Relaxed structures from a DFT study of these cases:
- the reaction Hf(acac)3* + Hacac(g) → Hf(acac)4* + H* (on O) at a top Hf atom (originally bonded to 6 O) on bare monoclinic HfO2(-111)
- a top Hf atom (originally bonded to 6 O) carrying 4 acac (the surface has 4 H on its O atoms) on bare monoclinic HfO2(-111)
- a top Hf atom (originally bonded to 6 O) carrying 3 acac (the surface has 3 H on its O atoms) on bare monoclinic HfO2(-111)
- the etch reaction HfO2(s) + 4 Hacac(g) → Hf(acac)4(g) + 2 H2O(g) of bulk HfO2 (P21/c)
- the reaction Hf* + 4 Hacac(g) → Hf vacancy holding 4 H + Hf(acac)4(g) at a top Hf atom (originally bonded to 6 O) on bare monoclinic HfO2(-111)
- the reaction Hf(acac)4* + 4 H* (on O) → Hf vacancy holding 4 H + Hf(acac)4(g) at a top Hf atom (originally bonded to 6 O) on bare monoclinic HfO2(-111)

They can include metastable forms and reference structures, such as a clean host or a free molecule. Learned potentials proposed many of the starting structures, and made any amorphous part.

A slab (C20H32Hf36O80), relaxed in r2SCAN+rVV10 with the first 36 atoms held:
168
Lattice="11.8704 0 0 -4.9449 11.0328 0 0 0 27.5" pbc="T T F"
O 7.925 3.174 6
O 2.319 6.852 6
O -3.286 10.529 6
O 10.59 0.415 6.448
O 4.985 4.093 6.448
O -0.62 7.771 6.448
O 4.385 0.5 6.553
O -1.22 4.177 6.553
O 5.045 7.855 6.553
O 8.164 0.628 6.949
Hf 9.442 2.306 6.904
O 2.559 4.306 6.949
Hf 3.837 5.984 6.904
O -3.046 7.983 6.949
Hf -1.768 9.662 6.904
O 1.771 1.988 7.136
O 8.036 5.665 7.136
O 2.431 9.343 7.136
Hf 3.791 2.556 7.16
Hf -1.815 6.234 7.16
Hf 4.451 9.911 7.16
Hf 6.25 0.095 7.445
Hf 0.579 0.316 7.425
Hf 0.645 3.773 7.445
Hf 6.844 3.994 7.425
Hf 6.91 7.45 7.445
Hf 1.239 7.671 7.425
O 5.826 2.099 7.943
O 0.221 5.776 7.943
O 6.486 9.454 7.943
O -0.571 2.208 8.154
O 5.695 5.886 8.154
O 0.089 9.564 8.154
O 8.513 3.061 8.492
O 2.908 6.738 8.492
O -2.697 10.416 8.492
O 3.715 2.916 9.133
O -1.872 6.571 9.131
O 4.41 10.279 9.117
O 6.63 0.177 9.485
O 1.045 3.842 9.508
O 7.299 7.523 9.494
O 0.257 0.295 9.733
O 6.496 3.955 9.741
O 0.884 7.613 9.741
Hf 5.474 2.037 10.046
Hf 6.158 9.37 10.022
Hf -0.114 5.691 10.05
O 4.192 0.43 10.172
O -1.372 4.091 10.243
O 4.876 7.791 10.196
Hf 0.384 9.601 10.234
Hf -0.272 2.259 10.278
Hf 5.969 5.921 10.287
Hf 8.531 3.52 10.522
Hf 2.915 7.201 10.482
Hf -2.68 10.875 10.494
O 9.677 1.691 10.605
O 4.027 5.359 10.553
O -1.558 9.038 10.595
Hf 8.367 0.12 10.721
Hf -2.844 7.463 10.733
Hf 2.796 3.78 10.81
O 2.455 9.209 11.009
O 8.037 5.526 11.061
O 1.752 1.861 11.153
O 7.237 1.921 11.254
O 1.591 5.565 11.326
O -4.002 9.279 11.278
O 4.466 2.849 11.615
O -1.128 6.536 11.635
O 5.192 10.264 11.588
O 0.482 10.182 12.19
O 5.976 6.334 12.309
O -0.192 2.66 12.419
O 3.26 7.241 12.538
O 8.828 3.593 12.638
O -2.456 10.911 12.617
O 8.101 0.057 12.817
H -1.013 3.025 12.793
O -3.207 7.38 12.829
O 2.553 3.778 13.04
Hf 7.752 5.389 13.21
Hf 2.118 9.182 13.234
Hf 1.521 1.676 13.305
O 6.472 3.813 13.344
O 0.851 7.574 13.298
Hf 7.689 2.071 13.427
Hf 1.906 5.767 13.487
Hf -3.609 9.313 13.484
Hf 5.177 10.49 13.54
Hf -1.133 7.046 13.568
Hf 4.589 3.063 13.7
O 6.294 8.743 13.69
O 0.248 0.121 13.769
O 5.769 1.423 13.752
Hf 4.902 7.198 13.807
Hf -0.487 10.793 13.769
O -1.581 9.004 14.052
O 9.564 1.317 14.326
O 3.337 1.498 14.263
O 0.067 5.447 14.347
O 3.911 9.056 14.294
O -2.395 5.576 14.407
O 3.411 6.074 14.737
O 1.05 9.953 14.709
O 6.405 6.063 14.818
H 10.03 1.916 14.926
H 5.999 5.26 15.221
O 1.049 2.424 15.314
O 7.642 2.63 15.515
O 4.719 3.947 15.51
H 4.091 4.691 15.597
O -3.695 8.738 15.584
H 1.844 0.073 15.962
Hf -1.193 5.134 16.028
H 6.639 10.669 16.165
H 6.066 0.567 16.309
O -0.796 7.175 16.321
H 5.346 9.455 16.319
C 1.726 2.195 16.378
O 10.219 3.15 16.4
C 7.325 8.651 16.536
C 7.51 2.054 16.631
H 0.262 9.549 16.584
H -1.485 9.645 16.554
C 2.17 0.796 16.703
H 5.399 2.16 16.717
O 0.827 4.965 16.663
C 6.322 9.775 16.704
H 3.257 0.784 16.77
O 8.766 5.933 16.761
C 6.189 1.442 16.96
C -0.638 9.35 17.175
C 2.15 3.155 17.298
C 1.805 4.506 17.31
C 9.848 2.42 17.408
H 3.065 6.185 17.375
C 7.768 6.294 17.424
C 7.189 7.588 17.429
C -0.767 7.893 17.384
C 8.568 1.928 17.56
H 6.399 4.685 17.569
H 1.786 0.488 17.681
H 6.174 10.02 17.757
H 6.13 1.126 18.001
H -0.277 1.368 17.951
H 2.89 2.826 18.017
C 2.617 5.492 18.095
H 6.379 7.709 18.139
H -0.637 9.908 18.108
O -1.192 5.104 18.233
C 7.072 5.234 18.241
C 10.896 2.069 18.412
H 8.365 1.357 18.456
H 7.804 4.524 18.628
H -0.406 2.958 18.68
H 3.406 5.017 18.674
H 1.963 6.08 18.744
C -0.85 7.395 18.687
H 6.474 5.653 19.049
C -1.053 6.061 19.049
H 10.466 1.603 19.297
H -0.781 8.121 19.484
C -1.134 5.692 20.504
H -0.392 4.919 20.72
H -2.115 5.257 20.707
H -0.974 6.542 21.164

A slab (C20H32Hf36O80), relaxed in r2SCAN+rVV10 with the first 36 atoms held:
168
Lattice="11.8704 0 0 -4.9449 11.0328 0 0 0 27.5" pbc="T T F"
O 7.925 3.174 6
O 2.319 6.852 6
O -3.286 10.529 6
O 10.59 0.415 6.448
O 4.985 4.093 6.448
O -0.62 7.771 6.448
O 4.385 0.5 6.553
O -1.22 4.177 6.553
O 5.045 7.855 6.553
O 8.164 0.628 6.949
Hf 9.442 2.306 6.904
O 2.559 4.306 6.949
Hf 3.837 5.984 6.904
O -3.046 7.983 6.949
Hf -1.768 9.662 6.904
O 1.771 1.988 7.136
O 8.036 5.665 7.136
O 2.431 9.343 7.136
Hf 3.791 2.556 7.16
Hf -1.815 6.234 7.16
Hf 4.451 9.911 7.16
Hf 6.25 0.095 7.445
Hf 0.579 0.316 7.425
Hf 0.645 3.773 7.445
Hf 6.844 3.994 7.425
Hf 6.91 7.45 7.445
Hf 1.239 7.671 7.425
O 5.826 2.099 7.943
O 0.221 5.776 7.943
O 6.486 9.454 7.943
O -0.571 2.208 8.154
O 5.695 5.886 8.154
O 0.089 9.564 8.154
O 8.513 3.061 8.492
O 2.908 6.738 8.492
O -2.697 10.416 8.492
O 3.715 2.917 9.133
O -1.872 6.571 9.131
O 4.41 10.279 9.117
O 6.629 0.177 9.485
O 1.044 3.842 9.508
O 7.299 7.523 9.494
O 0.257 0.295 9.733
O 6.496 3.955 9.741
O 0.884 7.613 9.741
Hf 5.474 2.037 10.046
Hf 6.158 9.37 10.022
Hf -0.114 5.691 10.05
O 4.192 0.43 10.172
O -1.372 4.091 10.242
O 4.876 7.791 10.195
Hf 0.384 9.601 10.234
Hf -0.272 2.259 10.278
Hf 5.969 5.921 10.286
Hf 8.531 3.52 10.521
Hf 2.915 7.201 10.481
Hf -2.68 10.875 10.494
O 9.677 1.691 10.605
O 4.027 5.359 10.554
O -1.558 9.038 10.595
Hf 8.367 0.121 10.721
Hf -2.844 7.464 10.733
Hf 2.796 3.78 10.809
O 2.455 9.209 11.009
O 8.037 5.526 11.061
O 1.751 1.862 11.153
O 7.237 1.921 11.254
O 1.591 5.565 11.326
O -4.002 9.279 11.278
O 4.466 2.849 11.615
O -1.128 6.536 11.635
O 5.192 10.264 11.588
O 0.483 10.182 12.19
O 5.976 6.334 12.309
O -0.191 2.662 12.419
O 3.26 7.242 12.538
O 8.828 3.593 12.638
O -2.456 10.912 12.617
O 8.101 0.058 12.817
H -1.013 3.026 12.793
O -3.207 7.38 12.829
O 2.554 3.779 13.041
Hf 7.752 5.39 13.21
Hf 2.118 9.183 13.234
Hf 1.521 1.676 13.305
O 6.472 3.813 13.345
O 0.851 7.574 13.297
Hf 7.689 2.072 13.428
Hf 1.906 5.768 13.486
Hf -3.609 9.314 13.482
Hf 5.176 10.491 13.54
Hf -1.133 7.047 13.568
Hf 4.588 3.063 13.7
O 6.294 8.743 13.69
O 0.247 0.122 13.768
O 5.768 1.423 13.753
Hf 4.902 7.198 13.807
Hf -0.487 10.793 13.769
O -1.582 9.004 14.051
O 9.563 1.316 14.328
O 3.337 1.499 14.262
O 0.068 5.449 14.348
O 3.91 9.056 14.295
O -2.395 5.576 14.406
O 3.411 6.074 14.736
O 1.05 9.952 14.71
O 6.405 6.063 14.818
H 10.03 1.916 14.927
H 5.998 5.259 15.218
O 1.049 2.425 15.314
O 7.644 2.631 15.517
O 4.719 3.947 15.511
H 4.09 4.69 15.599
O -3.696 8.742 15.584
H 1.845 0.074 15.959
Hf -1.193 5.136 16.027
H 6.638 10.673 16.157
H 6.074 0.562 16.31
O -0.795 7.176 16.322
H 5.343 9.463 16.321
C 1.725 2.196 16.378
O 10.218 3.152 16.4
C 7.322 8.656 16.534
H -1.477 9.644 16.543
C 7.51 2.056 16.633
H 0.269 9.551 16.594
C 2.171 0.796 16.701
H 5.4 2.153 16.713
O 0.825 4.966 16.667
C 6.321 9.782 16.7
H 3.258 0.785 16.765
O 8.764 5.941 16.76
C 6.192 1.439 16.96
C -0.637 9.351 17.175
C 2.147 3.154 17.301
C 1.801 4.505 17.316
C 9.848 2.425 17.41
H 3.072 6.174 17.388
C 7.762 6.298 17.418
C 7.184 7.592 17.425
C -0.767 7.894 17.384
C 8.567 1.936 17.564
H 6.398 4.683 17.55
H 1.79 0.486 17.679
H 6.177 10.032 17.753
H -0.271 1.382 17.947
H 6.131 1.125 18.001
H 2.886 2.824 18.02
C 2.61 5.49 18.107
H 6.372 7.713 18.133
H -0.649 9.911 18.108
O -1.197 5.107 18.232
C 7.062 5.235 18.228
C 10.897 2.075 18.413
H 8.363 1.369 18.463
H 7.793 4.528 18.623
H -0.411 2.965 18.688
H 3.388 5.013 18.699
H 1.951 6.087 18.742
C -0.853 7.397 18.688
H 6.455 5.652 19.03
C -1.058 6.063 19.049
H 10.47 1.599 19.295
H -0.786 8.124 19.485
C -1.147 5.692 20.503
H -0.414 4.912 20.719
H -2.133 5.267 20.702
H -0.981 6.54 21.164

A slab (C20H32Hf36O80), relaxed in r2SCAN+rVV10 with the first 36 atoms held:
168
Lattice="11.8704 0 0 -4.9449 11.0328 0 0 0 27.5" pbc="T T F"
O 7.925 3.174 6
O 2.319 6.852 6
O -3.286 10.529 6
O 10.59 0.415 6.448
O 4.985 4.093 6.448
O -0.62 7.771 6.448
O 4.385 0.5 6.553
O -1.22 4.177 6.553
O 5.045 7.855 6.553
O 8.164 0.628 6.949
Hf 9.442 2.306 6.904
O 2.559 4.306 6.949
Hf 3.837 5.984 6.904
O -3.046 7.983 6.949
Hf -1.768 9.662 6.904
O 1.771 1.988 7.136
O 8.036 5.665 7.136
O 2.431 9.343 7.136
Hf 3.791 2.556 7.16
Hf -1.815 6.234 7.16
Hf 4.451 9.911 7.16
Hf 6.25 0.095 7.445
Hf 0.579 0.316 7.425
Hf 0.645 3.773 7.445
Hf 6.844 3.994 7.425
Hf 6.91 7.45 7.445
Hf 1.239 7.671 7.425
O 5.826 2.099 7.943
O 0.221 5.776 7.943
O 6.486 9.454 7.943
O -0.571 2.208 8.154
O 5.695 5.886 8.154
O 0.089 9.564 8.154
O 8.513 3.061 8.492
O 2.908 6.738 8.492
O -2.697 10.416 8.492
O 3.713 2.914 9.133
O -1.87 6.565 9.132
O 4.405 10.271 9.118
O 6.628 0.177 9.486
O 1.043 3.843 9.51
O 7.298 7.521 9.495
O 0.256 0.293 9.731
O 6.495 3.955 9.74
O 0.884 7.612 9.741
Hf 6.155 9.371 10.021
Hf 5.468 2.04 10.052
Hf -0.111 5.688 10.053
O 4.192 0.428 10.176
O -1.372 4.091 10.25
O 4.881 7.789 10.216
Hf 0.384 9.6 10.233
Hf -0.273 2.258 10.277
Hf 5.968 5.919 10.291
Hf 8.53 3.515 10.519
O 4.026 5.361 10.548
Hf 2.913 7.199 10.482
Hf -2.68 10.877 10.49
O 9.672 1.69 10.592
O -1.559 9.036 10.588
Hf 8.362 0.123 10.722
Hf -2.839 7.461 10.729
Hf 2.8 3.778 10.815
O 2.454 9.208 11.01
O 8.036 5.523 11.061
O 1.749 1.86 11.151
O 7.232 1.923 11.258
O 1.594 5.569 11.334
O -4.004 9.275 11.277
O 4.466 2.854 11.618
O -1.121 6.539 11.637
O 5.194 10.28 11.582
O 0.478 10.166 12.192
O 5.962 6.289 12.334
O -0.205 2.641 12.417
O 3.257 7.247 12.541
O 8.825 3.581 12.638
O -2.465 10.9 12.605
O 8.096 0.058 12.818
H -1.027 3.008 12.789
O -3.199 7.375 12.822
O 2.543 3.772 13.036
Hf 7.766 5.374 13.203
Hf 2.116 9.179 13.236
Hf 1.52 1.674 13.301
O 0.855 7.565 13.332
Hf 7.674 2.072 13.441
O 6.468 3.817 13.393
Hf 1.925 5.761 13.495
Hf -3.614 9.311 13.46
Hf 5.174 10.502 13.534
Hf -1.135 7.041 13.573
Hf 4.576 3.063 13.738
O 6.29 8.768 13.659
O 0.252 0.122 13.791
O 5.761 1.416 13.76
Hf 4.908 7.204 13.805
Hf -0.492 10.786 13.768
O -1.596 9.002 14.06
O 9.556 1.316 14.34
O 3.323 1.472 14.253
O 0.065 5.419 14.315
O 3.916 9.057 14.293
O -2.391 5.567 14.424
O 3.46 6.062 14.727
O 1.048 9.95 14.712
O 6.527 6.202 14.77
H 10.015 1.912 14.949
O 1.042 2.45 15.305
O 7.656 2.625 15.529
O 4.518 3.783 15.575
H 4.188 4.695 15.636
O -3.71 8.669 15.597
H 6.836 6.178 15.678
H 1.769 0.075 15.944
Hf -1.14 5.099 16.007
H 6.597 10.59 16.159
H 6.063 0.594 16.32
O -0.819 7.155 16.295
C 1.664 2.19 16.393
O 10.244 3.134 16.429
H 5.355 9.334 16.352
H -1.544 9.608 16.531
H 0.206 9.569 16.535
O 0.912 5.011 16.595
C 7.361 8.614 16.581
C 2.111 0.785 16.691
H 3.2 0.776 16.726
C 7.497 2.089 16.657
H 5.388 2.182 16.735
C 6.317 9.702 16.727
O 8.774 5.884 16.808
C 6.18 1.465 16.977
C -0.679 9.34 17.139
C 1.805 4.491 17.322
C 2.043 3.121 17.362
H 3.185 6.066 17.403
C -0.749 7.88 17.351
C 9.835 2.442 17.453
C 8.538 2.005 17.614
C 7.322 7.608 17.567
H 1.754 0.465 17.674
C 7.967 6.351 17.653
H 6.162 9.97 17.773
H 6.121 1.144 18.016
H -0.336 1.323 18.01
H 2.732 2.758 18.114
C 2.649 5.437 18.121
H -0.679 9.897 18.073
O -1.061 5.089 18.212
H 6.749 4.784 18.399
H 6.601 7.79 18.356
H 8.316 1.464 18.524
C 10.864 2.055 18.465
H -0.4 2.918 18.731
H 2.012 6.1 18.711
C -0.73 7.38 18.657
H 3.367 4.923 18.757
C 7.543 5.436 18.778
C -0.862 6.039 19.023
H 8.377 4.794 19.058
H 10.409 1.611 19.349
H -0.621 8.107 19.449
H 7.159 5.978 19.641
C -0.775 5.651 20.473
H 0.075 4.977 20.605
H -1.67 5.094 20.756
H -0.655 6.509 21.131

A slab (C20H32Hf36O80), relaxed in r2SCAN+rVV10 with the first 36 atoms held:
168
Lattice="11.8704 0 0 -4.9449 11.0328 0 0 0 27.5" pbc="T T F"
O 7.925 3.174 6
O 2.319 6.852 6
O -3.286 10.529 6
O 10.59 0.415 6.448
O 4.985 4.093 6.448
O -0.62 7.771 6.448
O 4.385 0.5 6.553
O -1.22 4.177 6.553
O 5.045 7.855 6.553
O 8.164 0.628 6.949
Hf 9.442 2.306 6.904
O 2.559 4.306 6.949
Hf 3.837 5.984 6.904
O -3.046 7.983 6.949
Hf -1.768 9.662 6.904
O 1.771 1.988 7.136
O 8.036 5.665 7.136
O 2.431 9.343 7.136
Hf 3.791 2.556 7.16
Hf -1.815 6.234 7.16
Hf 4.451 9.911 7.16
Hf 6.25 0.095 7.445
Hf 0.579 0.316 7.425
Hf 0.645 3.773 7.445
Hf 6.844 3.994 7.425
Hf 6.91 7.45 7.445
Hf 1.239 7.671 7.425
O 5.826 2.099 7.943
O 0.221 5.776 7.943
O 6.486 9.454 7.943
O -0.571 2.208 8.154
O 5.695 5.886 8.154
O 0.089 9.564 8.154
O 8.513 3.061 8.492
O 2.908 6.738 8.492
O -2.697 10.416 8.492
O 3.728 2.915 9.137
O -1.856 6.585 9.122
O 4.395 10.279 9.15
O 6.662 0.159 9.501
O 1.037 3.845 9.504
O 7.282 7.554 9.488
O 0.243 0.278 9.727
O 6.477 3.942 9.747
O 0.911 7.63 9.761
Hf 6.122 9.392 10.034
Hf 5.503 2.029 10.069
Hf -0.121 5.689 10.078
O 4.223 0.436 10.165
O -1.382 4.09 10.223
Hf 5.97 5.941 10.237
O 4.853 7.789 10.212
Hf -0.291 2.247 10.264
Hf 0.407 9.612 10.26
Hf -2.648 10.892 10.449
Hf 8.518 3.508 10.484
Hf 2.908 7.186 10.517
O 9.654 1.677 10.579
O 4.034 5.366 10.575
O -1.536 9.049 10.584
Hf -2.801 7.442 10.718
Hf 8.393 0.107 10.838
Hf 2.781 3.785 10.777
O 8.014 5.563 10.963
O 1.766 1.852 11.065
O 2.47 9.208 11.121
O -3.96 9.282 11.243
O 7.213 1.866 11.306
O 1.592 5.56 11.329
O -1.141 6.526 11.645
O 4.474 2.879 11.658
O 5.204 10.21 11.679
O 6.018 6.424 12.273
O 0.479 10.152 12.251
O -0.254 2.501 12.358
O 8.617 3.662 12.484
O 3.168 7.194 12.639
O -2.335 10.966 12.556
O -3.194 7.348 12.832
H -1.076 2.546 12.909
O 2.377 3.658 12.936
O 8.242 0.169 13.048
Hf 7.722 5.387 13.109
Hf 1.529 1.672 13.187
Hf 2.049 9.085 13.296
Hf -3.581 9.352 13.269
O 0.788 7.472 13.379
Hf 1.906 5.657 13.53
O 0.288 0.08 13.553
Hf 7.702 2.159 13.554
O 6.442 3.87 13.578
Hf 4.473 3.207 13.683
Hf -1.178 6.916 13.702
Hf 5.222 10.476 13.724
O 5.698 1.48 13.784
Hf 4.939 7.116 13.765
Hf -0.484 10.866 13.822
O 6.409 8.736 13.901
O -0.021 5.072 14.019
O 3.993 5.271 14.096
O -1.759 9.03 14.148
O 3.929 8.939 14.245
O 3.254 1.602 14.348
O 9.71 2.369 14.276
O 9.359 5.377 14.31
O 0.978 9.886 14.758
O 6.515 6.188 14.922
O 0.582 2.342 15.118
Hf -1.349 3.936 15.238
H 7.088 6.788 15.414
O 2.095 6.368 15.538
H 5.383 4.554 15.72
O 5.648 10.947 15.736
O 7.503 2.249 15.769
O -0.984 7.019 15.843
H 6.021 3.162 15.886
O 5.147 3.621 15.884
C 1.122 1.811 16.164
H 2.425 3.509 16.368
H 1.162 11.021 16.431
H 3.099 8.63 16.485
C 6.616 10.757 16.53
C 0.813 0.549 16.699
O 0.133 4.646 16.672
O 9.177 4.727 16.732
H -1.695 9.67 16.718
C 2.219 6.695 16.758
H 4.25 7.332 16.773
C -1.573 7.561 16.819
H 6.583 8.654 16.771
H 5.273 1.469 16.885
C 7.42 1.574 16.863
C 2.176 2.59 16.891
H -0.062 9.056 16.926
H 3.074 1.983 17.004
O 10.387 2.526 16.974
C 6.135 0.842 17.12
C 3.269 7.725 17.072
C -1.094 8.921 17.246
C 8.702 5.681 17.406
C 6.492 9.541 17.407
H 1.465 0.251 17.512
C -2.656 6.986 17.509
H 6.75 4.853 17.602
C 0.452 5.219 17.742
C 8.414 1.458 17.827
C 9.759 1.893 17.846
C 1.473 6.179 17.822
H 5.489 9.519 17.837
H 1.815 2.841 17.893
H 6.06 0.486 18.146
H 3.307 7.965 18.133
C 7.498 5.325 18.241
H 7.245 9.494 18.191
H -3.109 7.605 18.273
H -1.207 9.082 18.319
H 8.122 0.892 18.703
H 7.061 6.185 18.746
H -1.251 4.473 18.802
H 1.694 6.578 18.803
H -0.283 1.688 18.962
H 7.789 4.577 18.984
C -0.248 4.829 19.021
C 10.522 1.532 19.109
H 10.335 0.501 19.41
H 0.303 4.007 19.488
H -0.279 5.655 19.731
H 10.18 2.172 19.928

A slab (C20H32Hf36O80), relaxed in r2SCAN+rVV10 with the first 36 atoms held:
168
Lattice="11.8704 0 0 -4.9449 11.0328 0 0 0 27.5" pbc="T T F"
O 7.925 3.174 6
O 2.319 6.852 6
O -3.286 10.529 6
O 10.59 0.415 6.448
O 4.985 4.093 6.448
O -0.62 7.771 6.448
O 4.385 0.5 6.553
O -1.22 4.177 6.553
O 5.045 7.855 6.553
O 8.164 0.628 6.949
Hf 9.442 2.306 6.904
O 2.559 4.306 6.949
Hf 3.837 5.984 6.904
O -3.046 7.983 6.949
Hf -1.768 9.662 6.904
O 1.771 1.988 7.136
O 8.036 5.665 7.136
O 2.431 9.343 7.136
Hf 3.791 2.556 7.16
Hf -1.815 6.234 7.16
Hf 4.451 9.911 7.16
Hf 6.25 0.095 7.445
Hf 0.579 0.316 7.425
Hf 0.645 3.773 7.445
Hf 6.844 3.994 7.425
Hf 6.91 7.45 7.445
Hf 1.239 7.671 7.425
O 5.826 2.099 7.943
O 0.221 5.776 7.943
O 6.486 9.454 7.943
O -0.571 2.208 8.154
O 5.695 5.886 8.154
O 0.089 9.564 8.154
O 8.513 3.061 8.492
O 2.908 6.738 8.492
O -2.697 10.416 8.492
O 3.731 2.874 9.131
O -1.866 6.585 9.135
O 4.389 10.27 9.131
O 6.638 0.17 9.501
O 1.03 3.853 9.49
O 7.296 7.529 9.499
O 0.229 0.267 9.72
O 6.495 3.937 9.749
O 0.897 7.623 9.731
Hf -0.141 5.693 10.03
Hf 5.518 2.011 10.054
Hf 6.138 9.39 10.054
O 4.214 0.433 10.248
Hf -0.287 2.236 10.239
O -1.4 4.107 10.202
O 4.887 7.77 10.209
Hf 5.988 5.911 10.257
Hf 0.374 9.597 10.255
O 4.026 5.344 10.541
Hf 2.943 7.194 10.46
Hf -2.693 10.868 10.5
O 9.664 1.687 10.611
Hf 8.524 3.523 10.558
O -1.56 9.03 10.566
Hf 2.767 3.749 10.725
Hf 8.383 0.117 10.784
Hf -2.856 7.463 10.76
O 8.038 5.537 11.044
O 2.451 9.184 11.05
O 1.74 1.833 11.076
O 7.23 1.904 11.312
O 1.613 5.59 11.276
O -3.984 9.288 11.274
O 4.51 2.924 11.621
O 5.134 10.217 11.632
O -1.071 6.564 11.653
O -0.216 2.76 12.248
O 5.984 6.258 12.296
O 0.438 10.021 12.268
O 3.258 7.233 12.568
O -2.375 10.917 12.645
H -1.039 2.971 12.716
O 8.698 3.615 12.675
O 2.425 3.69 12.843
O 8.04 0.004 12.906
O -3.169 7.386 12.851
Hf 2.178 9.076 13.187
Hf 1.378 1.781 13.319
Hf 7.662 5.417 13.298
Hf 2.081 5.685 13.312
O 0.193 0.127 13.488
Hf -3.588 9.369 13.491
O 5.641 1.429 13.61
Hf 7.695 2.043 13.58
Hf 4.482 3.191 13.589
Hf -1.07 6.996 13.583
O 0.942 7.493 13.572
O 6.345 8.759 13.706
Hf 5.131 10.498 13.667
Hf -0.572 10.872 13.733
O 6.445 3.768 13.789
Hf 5.097 7.107 13.867
O -1.507 8.935 14.08
O 9.668 1.449 14.198
O 0.233 5.282 14.177
O 3.87 5.3 14.242
O 3.255 1.68 14.33
O 3.886 8.921 14.312
H 0.075 4.333 14.415
O -2.411 5.712 14.504
O 0.317 2.626 14.769
O 6.614 6.268 14.78
O 1.048 9.978 14.815
H -2.196 4.926 15.032
H 1.595 10.693 15.215
O 7.252 1.171 15.619
O -3.57 9.802 15.58
O 8.771 3.358 15.671
Hf 10.671 2.036 15.914
O 5.372 10.747 15.957
H 6.293 8.325 16.076
H 1.507 5.125 16.236
H -2.729 7.492 16.305
H 4.597 8.013 16.525
C 6.636 1.715 16.6
H 1.797 3.431 16.571
C 7.991 3.759 16.629
H 7.744 5.816 16.644
H -1.282 8.456 16.592
H 4.675 0.885 16.677
C -3.095 9.549 16.74
C 5.528 8.508 16.827
O 0.406 1.089 16.912
C -2.31 8.283 16.926
C 6.892 3.008 17.046
O -0.758 3.742 17.046
C 1.552 4.386 17.04
C 5.258 9.971 16.985
C 5.585 0.895 17.293
C 8.251 5.07 17.27
H 9.319 5.271 17.3
H 0.971 10.894 17.402
O 9.54 1.634 17.696
C 0.206 4.302 17.709
H 2.333 4.683 17.739
H 5.836 8.067 17.774
C 0.952 0.553 17.915
H 6.304 3.394 17.866
C -3.27 10.38 17.85
H -2.288 7.962 17.967
C 4.853 10.41 18.241
H 5.317 1.309 18.263
H 7.847 5.102 18.28
C 9.386 0.689 18.517
H -2.834 10.033 18.778
C 0.062 4.845 18.968
H 4.757 9.666 19.018
C 0.859 1.279 19.227
H -0.087 1.817 19.296
H 1.65 2.037 19.26
H 0.927 5.369 19.358
H 7.674 1.291 19.595
O 9.804 4.047 19.673
C 8.714 1.028 19.809
C -1.068 4.744 19.857
H 0.989 0.613 20.078
H 9.17 1.931 20.218
H 8.735 0.205 20.521
H -0.761 6.607 20.921
C -0.947 5.553 21.141
H -0.099 5.199 21.734
H -1.86 5.453 21.724
